Relaxed structures: I4/mmm Ba2PbO4(001) on Pm-3m BaSnO3(110)

4 cells of Ba2PbO4(001) on 3 of BaSnO3(110), with [010] along [001]; the film is strained by +1.5% and −4.3% in the plane and +1.3% along its normal. The learned potential PET-MAD placed the film on the substrate, for up to three pairs of terminations. DFT then relaxed up to 6 Å on each side of the interface, with the rest of the substrate held and the rest of the film rigid, and the same atoms of each slab alone.

The interface (45 Ba, 111 O, 12 Pb and 21 Sn atoms), relaxed in r2SCAN+rVV10:
189
Lattice="4.1233 0 0 0 17.4936 0 0 0 53.76" pbc="T T F"
O 2.063 4.47 6.98
O 2.063 10.302 6.98
O 2.063 16.133 6.98
Ba 0.001 5.684 7.989
Ba 0.001 11.515 7.989
Ba 0.001 17.346 7.989
O 0.001 2.621 8.132
O 0.001 8.452 8.132
O 0.001 14.284 8.132
Sn 2.063 2.974 8.229
Sn 2.063 8.805 8.229
Sn 2.063 14.636 8.229
O 2.062 1.304 9.428
O 2.062 7.136 9.428
O 2.062 12.967 9.428
O 2.058 4.23 9.801
O 2.058 10.061 9.801
O 2.058 15.892 9.801
O 4.123 0.017 11.059
Ba 4.121 2.889 11.11
Sn 2.061 5.826 11.063
O 4.123 5.848 11.059
Ba 4.121 8.72 11.11
Sn 2.061 11.657 11.063
O 4.123 11.679 11.059
Ba 4.121 14.551 11.11
Sn 2.061 17.488 11.063
O 2.062 1.458 12.533
O 2.062 4.373 12.533
O 2.062 7.289 12.533
O 2.062 10.205 12.533
O 2.062 13.12 12.533
O 2.062 16.036 12.533
Ba 0 0 13.99
O 0 2.916 13.99
Sn 2.062 2.916 13.99
Ba 0 5.831 13.99
O 0 8.747 13.99
Sn 2.062 8.747 13.99
Ba 0 11.662 13.99
O 0 14.578 13.99
Sn 2.062 14.578 13.99
O 2.062 1.458 15.448
O 2.062 4.373 15.448
O 2.062 7.289 15.448
O 2.062 10.205 15.448
O 2.062 13.12 15.448
O 2.062 16.036 15.448
O 0 0 16.906
Sn 2.062 0 16.906
Ba 0 2.916 16.906
O 0 5.831 16.906
Sn 2.062 5.831 16.906
Ba 0 8.747 16.906
O 0 11.662 16.906
Sn 2.062 11.662 16.906
Ba 0 14.578 16.906
O 2.062 1.458 18.364
O 2.062 4.373 18.364
O 2.062 7.289 18.364
O 2.062 10.205 18.364
O 2.062 13.12 18.364
O 2.062 16.036 18.364
Ba 0 0 19.821
O 0 2.916 19.821
Sn 2.062 2.916 19.821
Ba 0 5.831 19.821
O 0 8.747 19.821
Sn 2.062 8.747 19.821
Ba 0 11.662 19.821
O 0 14.578 19.821
Sn 2.062 14.578 19.821
O 2.062 1.458 21.279
O 2.062 4.373 21.279
O 2.062 7.289 21.279
O 2.062 10.205 21.279
O 2.062 13.12 21.279
O 2.062 16.036 21.279
Ba 0.001 2.915 22.641
O 0 0.037 22.675
O 0 5.867 22.676
Ba 0 8.683 22.716
Sn 2.062 11.653 22.733
Ba 0 14.589 22.674
Sn 2.062 5.841 22.784
O 0 11.665 22.762
Sn 2.062 17.483 22.762
O 2.062 15.849 23.949
O 2.062 4.224 23.983
O 2.062 10.072 24.037
O 2.063 1.192 24.449
O 2.062 7.138 24.429
O 2.063 12.938 24.381
Sn 2.064 2.917 25.443
Sn 2.063 14.642 25.503
O 0.002 2.72 25.595
Sn 2.063 8.811 25.598
O 0.001 14.335 25.597
Ba 0.002 11.573 25.723
O 0.001 8.477 25.771
Ba 0.004 0.006 26.246
Ba 0.004 5.59 26.352
O 2.064 16.052 26.842
O 2.065 4.154 26.941
O 2.064 10.329 26.857
O 0.011 0.65 28.857
O 0.01 5.564 28.969
O 0.015 13.587 29.132
Ba 2.075 2.929 29.225
O 0.012 9.439 29.314
Ba 2.072 11.433 29.348
Ba 2.074 7.481 29.407
Ba 2.075 15.807 29.355
O 0.013 2.92 30.972
Pb 0.013 0.694 31.086
O 2.075 0.721 31.147
O 2.074 5.011 31.122
Pb 0.013 5.123 31.153
O 0.014 16.004 31.188
Pb 0.014 13.762 31.265
O 0.013 7.252 31.419
Pb 0.013 9.449 31.427
O 2.074 9.393 31.396
O 0.014 11.611 31.419
O 2.075 13.856 31.373
Ba 2.075 2.871 33.142
Ba 2.076 16.032 33.18
O 0.013 0.782 33.309
Ba 2.075 7.192 33.255
Ba 2.075 11.681 33.267
O 0.013 4.963 33.362
O 0.014 13.883 33.45
O 0.013 9.423 33.545
O 2.076 2.889 35.775
O 2.076 7.262 35.775
O 2.076 11.635 35.775
O 2.076 16.009 35.775
Ba 0.014 0.702 36
Ba 0.014 5.075 36
Ba 0.014 9.449 36
Ba 0.014 13.822 36
O 2.075 0.702 37.958
O 0.015 2.888 37.957
Pb 2.076 2.889 37.958
O 2.075 5.075 37.958
O 0.015 7.262 37.957
Pb 2.076 7.262 37.958
O 2.075 9.449 37.958
O 0.015 11.635 37.957
Pb 2.076 11.635 37.958
O 2.075 13.822 37.958
O 0.015 16.008 37.957
Pb 2.076 16.009 37.958
Ba 0.014 0.702 39.916
Ba 0.014 5.075 39.916
Ba 0.014 9.449 39.916
Ba 0.014 13.822 39.916
O 2.076 2.888 40.14
O 2.076 7.262 40.14
O 2.076 11.635 40.14
O 2.076 16.009 40.14
O 0.011 0.71 42.473
O 0.011 5.083 42.473
O 0.011 9.456 42.473
O 0.011 13.83 42.473
Ba 2.07 2.885 42.689
Ba 2.07 7.258 42.689
Ba 2.07 11.632 42.689
Ba 2.07 16.005 42.689
Pb 0.01 0.703 44.648
O 2.072 0.689 44.648
Pb 0.01 5.076 44.648
O 2.072 5.062 44.648
Pb 0.01 9.45 44.648
O 2.072 9.435 44.648
Pb 0.01 13.823 44.648
O 2.072 13.809 44.648
O 0.009 2.888 44.67
O 0.009 7.261 44.67
O 0.009 11.635 44.67
O 0.009 16.008 44.67
Ba 2.075 2.886 46.597
Ba 2.075 7.26 46.597
Ba 2.075 11.633 46.597
Ba 2.075 16.007 46.597
O 0.007 0.707 46.791
O 0.007 5.081 46.791
O 0.007 9.454 46.791
O 0.007 13.827 46.791

The strained slab of I4/mmm Ba2PbO4(001) alone (24 Ba, 48 O and 12 Pb atoms), relaxed in r2SCAN+rVV10:
84
Lattice="4.1233 0 0 0 17.4936 0 0 0 30.72" pbc="T T F"
O 0.019 0.715 6.518
O 0.019 5.089 6.518
O 0.019 9.462 6.518
O 0.019 13.835 6.518
Ba 2.082 2.901 6.735
Ba 2.082 7.275 6.735
Ba 2.082 11.648 6.735
Ba 2.082 16.021 6.735
O 0.02 2.901 8.64
O 0.02 7.274 8.64
O 0.02 11.648 8.64
O 0.02 16.021 8.64
Pb 0.02 0.715 8.657
O 2.081 0.71 8.675
Pb 0.02 5.088 8.657
O 2.081 5.083 8.675
Pb 0.02 9.461 8.657
O 2.081 9.457 8.675
Pb 0.02 13.835 8.657
O 2.081 13.83 8.675
Ba 2.082 2.9 10.623
Ba 2.082 7.274 10.623
Ba 2.082 11.647 10.623
Ba 2.082 16.02 10.623
O 0.02 0.716 10.839
O 0.02 5.089 10.839
O 0.02 9.463 10.839
O 0.02 13.836 10.839
O 2.084 2.901 13.177
O 2.084 7.274 13.177
O 2.084 11.648 13.177
O 2.084 16.021 13.177
Ba 0.022 0.714 13.402
Ba 0.022 5.088 13.402
Ba 0.022 9.461 13.402
Ba 0.022 13.835 13.402
O 2.083 0.714 15.361
O 0.022 2.901 15.36
Pb 2.084 2.901 15.36
O 2.083 5.088 15.361
O 0.022 7.274 15.36
Pb 2.084 7.274 15.36
O 2.083 9.461 15.361
O 0.022 11.647 15.36
Pb 2.084 11.648 15.36
O 2.083 13.835 15.361
O 0.022 16.021 15.36
Pb 2.084 16.021 15.36
Ba 0.022 0.714 17.318
Ba 0.022 5.088 17.318
Ba 0.022 9.461 17.318
Ba 0.022 13.834 17.318
O 2.083 2.901 17.543
O 2.083 7.274 17.543
O 2.083 11.648 17.543
O 2.083 16.021 17.543
O 0.019 0.722 19.876
O 0.019 5.095 19.876
O 0.019 9.469 19.876
O 0.019 13.842 19.876
Ba 2.078 2.897 20.092
Ba 2.078 7.271 20.092
Ba 2.078 11.644 20.092
Ba 2.078 16.018 20.092
Pb 0.018 0.715 22.05
O 2.08 0.701 22.05
O 0.017 2.9 22.073
Pb 0.018 5.089 22.05
O 2.08 5.074 22.05
O 0.017 7.274 22.073
O 2.08 9.448 22.05
Pb 0.018 9.462 22.05
O 0.017 11.647 22.073
Pb 0.018 13.836 22.05
O 2.08 13.821 22.05
O 0.017 16.02 22.073
Ba 2.083 2.899 24
Ba 2.083 7.272 24
Ba 2.083 11.646 24
Ba 2.083 16.019 24
O 0.015 0.72 24.193
O 0.015 5.093 24.193
O 0.015 9.466 24.193
O 0.015 13.84 24.193
